Relaxed structures from a DFT study of MoF adsorbed on Mo(110) precovered with 6.2 I per nm²

They can include metastable forms and reference structures, such as a clean host or a free molecule. Learned potentials proposed many of the starting structures, and made any amorphous part.

A slab (FI7Mo65), relaxed in rev-vdW-DF2 with the first 32 atoms held:
73
Lattice="10.9074 0 0 -3.6358 10.2836 0 0 0 22.5" pbc="T T F"
Mo 0 0 6
Mo 2.727 0 6
Mo 5.454 0 6
Mo 8.181 0 6
Mo -0.909 2.571 6
Mo 1.818 2.571 6
Mo 4.545 2.571 6
Mo 7.272 2.571 6
Mo -1.818 5.142 6
Mo 0.909 5.142 6
Mo 3.636 5.142 6
Mo 6.363 5.142 6
Mo -2.727 7.713 6
Mo 0 7.713 6
Mo 2.727 7.713 6
Mo 5.454 7.713 6
Mo 0.909 1.285 8.226
Mo 3.636 1.285 8.226
Mo 6.363 1.285 8.226
Mo 9.089 1.285 8.226
Mo 0 3.856 8.226
Mo 2.727 3.856 8.226
Mo 5.454 3.856 8.226
Mo 8.181 3.856 8.226
Mo -0.909 6.427 8.226
Mo 1.818 6.427 8.226
Mo 4.545 6.427 8.226
Mo 7.272 6.427 8.226
Mo -1.818 8.998 8.226
Mo 0.909 8.998 8.226
Mo 3.636 8.998 8.226
Mo 6.363 8.998 8.226
Mo 0.026 0.022 10.417
Mo 3.624 5.111 10.418
Mo 5.426 7.733 10.414
Mo 5.451 0.002 10.485
Mo 8.177 0.011 10.457
Mo 1.802 2.582 10.46
Mo 4.554 2.558 10.482
Mo 7.287 2.557 10.452
Mo 9.992 2.583 10.466
Mo 0.896 5.144 10.466
Mo 6.371 5.126 10.481
Mo 9.074 5.153 10.473
Mo -2.709 7.711 10.481
Mo 0.018 7.703 10.452
Mo 2.715 7.713 10.457
Mo -0.893 10.279 10.482
Mo 3.565 1.336 12.575
Mo 9.103 1.294 12.551
Mo 5.52 3.783 12.594
Mo -0.047 3.889 12.553
Mo 1.814 6.412 12.552
Mo 4.485 6.359 12.628
Mo 7.136 6.523 12.602
Mo -1.727 8.961 12.594
Mo 6.407 9.078 12.627
Mo 0.897 1.283 12.718
Mo 2.724 3.869 12.718
Mo 3.671 8.973 12.669
Mo 6.366 1.283 12.782
Mo 8.163 3.871 12.769
Mo -0.928 6.439 12.769
Mo 0.913 8.996 12.782
Mo 5.09 7.971 14.466
I 4.591 0.61 15.006
I 8.111 1.946 15.031
I 1.04 3.121 14.969
I 4.473 4.781 14.996
I 8.285 5.711 14.975
I 0.869 7.13 15.032
I -3.018 9.614 14.997
F 4.533 8.367 16.269

A slab (FI7Mo65), relaxed in rev-vdW-DF2 with the first 32 atoms held:
73
Lattice="10.9074 0 0 -3.6358 10.2836 0 0 0 22.5" pbc="T T F"
Mo 0 0 6
Mo 2.727 0 6
Mo 5.454 0 6
Mo 8.181 0 6
Mo -0.909 2.571 6
Mo 1.818 2.571 6
Mo 4.545 2.571 6
Mo 7.272 2.571 6
Mo -1.818 5.142 6
Mo 0.909 5.142 6
Mo 3.636 5.142 6
Mo 6.363 5.142 6
Mo -2.727 7.713 6
Mo 0 7.713 6
Mo 2.727 7.713 6
Mo 5.454 7.713 6
Mo 0.909 1.285 8.226
Mo 3.636 1.285 8.226
Mo 6.363 1.285 8.226
Mo 9.089 1.285 8.226
Mo 0 3.856 8.226
Mo 2.727 3.856 8.226
Mo 5.454 3.856 8.226
Mo 8.181 3.856 8.226
Mo -0.909 6.427 8.226
Mo 1.818 6.427 8.226
Mo 4.545 6.427 8.226
Mo 7.272 6.427 8.226
Mo -1.818 8.998 8.226
Mo 0.909 8.998 8.226
Mo 3.636 8.998 8.226
Mo 6.363 8.998 8.226
Mo 10.884 0.013 10.427
Mo -0.894 2.579 10.447
Mo 5.468 7.709 10.449
Mo 4.515 10.269 10.422
Mo 1.829 2.579 10.452
Mo 4.55 2.568 10.473
Mo 7.263 2.588 10.475
Mo -1.807 5.133 10.466
Mo 0.909 5.145 10.476
Mo 6.368 5.15 10.474
Mo 3.626 5.156 10.458
Mo -2.721 7.708 10.468
Mo -0.01 7.711 10.458
Mo 2.721 7.705 10.479
Mo -0.893 10.276 10.472
Mo 1.832 10.266 10.456
Mo 1.766 6.461 12.549
Mo -1.88 9.041 12.546
Mo 3.695 8.976 12.546
Mo 3.716 1.258 12.581
Mo 9.052 1.251 12.565
Mo 0.024 3.834 12.606
Mo 5.41 3.905 12.567
Mo 7.313 6.381 12.575
Mo 0.918 1.306 12.712
Mo 2.748 3.836 12.73
Mo -0.917 6.421 12.715
Mo 4.566 6.444 12.749
Mo 6.353 9.018 12.657
Mo 6.334 1.291 12.783
Mo 8.194 3.805 12.772
Mo 0.91 8.995 12.764
Mo 10.197 1.919 14.558
I 2.507 1.882 15.025
I 6.374 3.221 15.031
I 2.858 5.698 14.966
I 6.273 7.422 14.972
I -0.832 8.275 14.981
I 2.678 9.697 14.995
I -0.951 4.588 15.202
F 10.171 0.711 16.053

A slab (FI7Mo65), relaxed in rev-vdW-DF2 with the first 32 atoms held:
73
Lattice="10.9074 0 0 -3.6358 10.2836 0 0 0 22.5" pbc="T T F"
Mo 0 0 6
Mo 2.727 0 6
Mo 5.454 0 6
Mo 8.181 0 6
Mo -0.909 2.571 6
Mo 1.818 2.571 6
Mo 4.545 2.571 6
Mo 7.272 2.571 6
Mo -1.818 5.142 6
Mo 0.909 5.142 6
Mo 3.636 5.142 6
Mo 6.363 5.142 6
Mo -2.727 7.713 6
Mo 0 7.713 6
Mo 2.727 7.713 6
Mo 5.454 7.713 6
Mo 0.909 1.285 8.226
Mo 3.636 1.285 8.226
Mo 6.363 1.285 8.226
Mo 9.089 1.285 8.226
Mo 0 3.856 8.226
Mo 2.727 3.856 8.226
Mo 5.454 3.856 8.226
Mo 8.181 3.856 8.226
Mo -0.909 6.427 8.226
Mo 1.818 6.427 8.226
Mo 4.545 6.427 8.226
Mo 7.272 6.427 8.226
Mo -1.818 8.998 8.226
Mo 0.909 8.998 8.226
Mo 3.636 8.998 8.226
Mo 6.363 8.998 8.226
Mo 0.015 0.019 10.432
Mo 0.892 5.135 10.428
Mo 3.635 5.112 10.423
Mo 0.023 7.717 10.422
Mo 5.428 7.721 10.438
Mo 8.177 0.004 10.482
Mo 1.809 2.585 10.456
Mo 4.561 2.557 10.454
Mo 7.276 2.563 10.474
Mo 9.99 2.578 10.477
Mo 6.375 5.126 10.489
Mo -1.821 5.153 10.455
Mo -2.73 7.72 10.478
Mo 2.718 7.708 10.462
Mo -0.904 10.28 10.476
Mo 1.815 10.277 10.501
Mo 1.772 6.434 12.549
Mo 3.597 1.347 12.559
Mo 9.112 1.29 12.591
Mo 2.717 3.842 12.598
Mo 5.485 3.834 12.645
Mo -0.024 3.874 12.576
Mo 4.509 6.334 12.613
Mo -0.911 6.43 12.618
Mo 7.181 6.508 12.648
Mo -1.693 8.96 12.581
Mo 0.886 1.284 12.729
Mo 6.362 1.321 12.746
Mo 3.694 8.947 12.716
Mo 6.383 9.035 12.679
Mo 8.193 3.898 12.751
Mo 0.932 9.026 12.771
Mo 5.127 7.923 14.577
I 4.485 0.712 15.046
I 8.061 2.044 15.012
I 1.22 3.233 14.972
I 8.685 5.81 14.966
I 2.216 7.631 15.029
I -2.971 9.687 14.952
I 4.938 4.981 15.189
F 5.066 8.638 16.38

A slab (FI7Mo65), relaxed in rev-vdW-DF2 with the first 32 atoms held:
73
Lattice="10.9074 0 0 -3.6358 10.2836 0 0 0 22.5" pbc="T T F"
Mo 0 0 6
Mo 2.727 0 6
Mo 5.454 0 6
Mo 8.181 0 6
Mo -0.909 2.571 6
Mo 1.818 2.571 6
Mo 4.545 2.571 6
Mo 7.272 2.571 6
Mo -1.818 5.142 6
Mo 0.909 5.142 6
Mo 3.636 5.142 6
Mo 6.363 5.142 6
Mo -2.727 7.713 6
Mo 0 7.713 6
Mo 2.727 7.713 6
Mo 5.454 7.713 6
Mo 0.909 1.285 8.226
Mo 3.636 1.285 8.226
Mo 6.363 1.285 8.226
Mo 9.089 1.285 8.226
Mo 0 3.856 8.226
Mo 2.727 3.856 8.226
Mo 5.454 3.856 8.226
Mo 8.181 3.856 8.226
Mo -0.909 6.427 8.226
Mo 1.818 6.427 8.226
Mo 4.545 6.427 8.226
Mo 7.272 6.427 8.226
Mo -1.818 8.998 8.226
Mo 0.909 8.998 8.226
Mo 3.636 8.998 8.226
Mo 6.363 8.998 8.226
Mo 8.19 0.025 10.425
Mo -0.891 2.558 10.449
Mo 0.888 5.125 10.425
Mo -0.891 10.271 10.415
Mo 5.46 0.002 10.46
Mo 10.899 0.003 10.463
Mo 1.812 2.578 10.464
Mo 4.533 2.571 10.458
Mo 7.276 2.574 10.477
Mo 3.637 5.149 10.495
Mo 6.368 5.138 10.476
Mo 9.088 5.136 10.477
Mo -2.731 7.725 10.458
Mo 0 7.706 10.46
Mo 2.73 7.71 10.457
Mo 5.447 7.709 10.494
Mo 1.014 1.211 12.514
Mo 6.32 1.324 12.571
Mo 8.242 3.813 12.561
Mo 2.702 3.885 12.583
Mo -0.96 6.455 12.571
Mo 6.327 9.012 12.584
Mo 0.829 9.055 12.644
Mo 3.677 1.292 12.664
Mo 9.093 1.265 12.745
Mo 0.021 3.86 12.745
Mo 5.437 3.859 12.746
Mo 1.789 6.428 12.688
Mo 4.581 6.402 12.691
Mo 7.263 6.443 12.746
Mo -1.81 8.958 12.663
Mo 3.625 9.025 12.688
Mo 2.758 7.69 14.55
I -0.028 1.949 14.932
F 4.397 6.531 14.902
I 7.482 0.561 14.989
I 3.723 2.942 15.001
I 7.152 4.585 14.97
I 0.147 5.614 14.989
I 7.557 8.365 15.001
I 0.623 9.2 15.465

A slab (I7Mo64), relaxed in rev-vdW-DF2 with the first 32 atoms held:
71
Lattice="10.9074 0 0 -3.6358 10.2836 0 0 0 22.5" pbc="T T F"
Mo 0 0 6
Mo 2.727 0 6
Mo 5.454 0 6
Mo 8.181 0 6
Mo -0.909 2.571 6
Mo 1.818 2.571 6
Mo 4.545 2.571 6
Mo 7.272 2.571 6
Mo -1.818 5.142 6
Mo 0.909 5.142 6
Mo 3.636 5.142 6
Mo 6.363 5.142 6
Mo -2.727 7.713 6
Mo 0 7.713 6
Mo 2.727 7.713 6
Mo 5.454 7.713 6
Mo 0.909 1.285 8.226
Mo 3.636 1.285 8.226
Mo 6.363 1.285 8.226
Mo 9.089 1.285 8.226
Mo 0 3.856 8.226
Mo 2.727 3.856 8.226
Mo 5.454 3.856 8.226
Mo 8.181 3.856 8.226
Mo -0.909 6.427 8.226
Mo 1.818 6.427 8.226
Mo 4.545 6.427 8.226
Mo 7.272 6.427 8.226
Mo -1.818 8.998 8.226
Mo 0.909 8.998 8.226
Mo 3.636 8.998 8.226
Mo 6.363 8.998 8.226
Mo 10.897 0.008 10.404
Mo 1.823 2.56 10.448
Mo 5.467 7.711 10.447
Mo 8.177 0.02 10.468
Mo 4.547 2.567 10.476
Mo 7.254 2.583 10.474
Mo 9.979 2.567 10.469
Mo -1.805 5.131 10.461
Mo 0.905 5.139 10.47
Mo 6.366 5.141 10.476
Mo 3.621 5.153 10.453
Mo -2.715 7.702 10.473
Mo -0.011 7.721 10.459
Mo 2.728 7.717 10.47
Mo -0.895 10.277 10.473
Mo 1.833 10.275 10.46
Mo 1.765 6.464 12.547
Mo -1.901 9.057 12.532
Mo 9.139 1.25 12.564
Mo 0.894 1.307 12.645
Mo 3.699 1.256 12.578
Mo 0.034 3.81 12.556
Mo 5.382 3.907 12.567
Mo 7.32 6.378 12.576
Mo 3.693 8.98 12.555
Mo 6.337 9.005 12.645
Mo 2.721 3.842 12.744
Mo 4.555 6.438 12.743
Mo 6.366 1.298 12.761
Mo 8.17 3.849 12.759
Mo -0.915 6.417 12.756
Mo 0.918 9.007 12.756
I 2.373 1.895 14.974
I 6.391 3.191 15.005
I -0.981 4.501 15.012
I 2.856 5.694 14.968
I 6.28 7.412 14.974
I -0.817 8.294 14.956
I 2.706 9.707 15.011
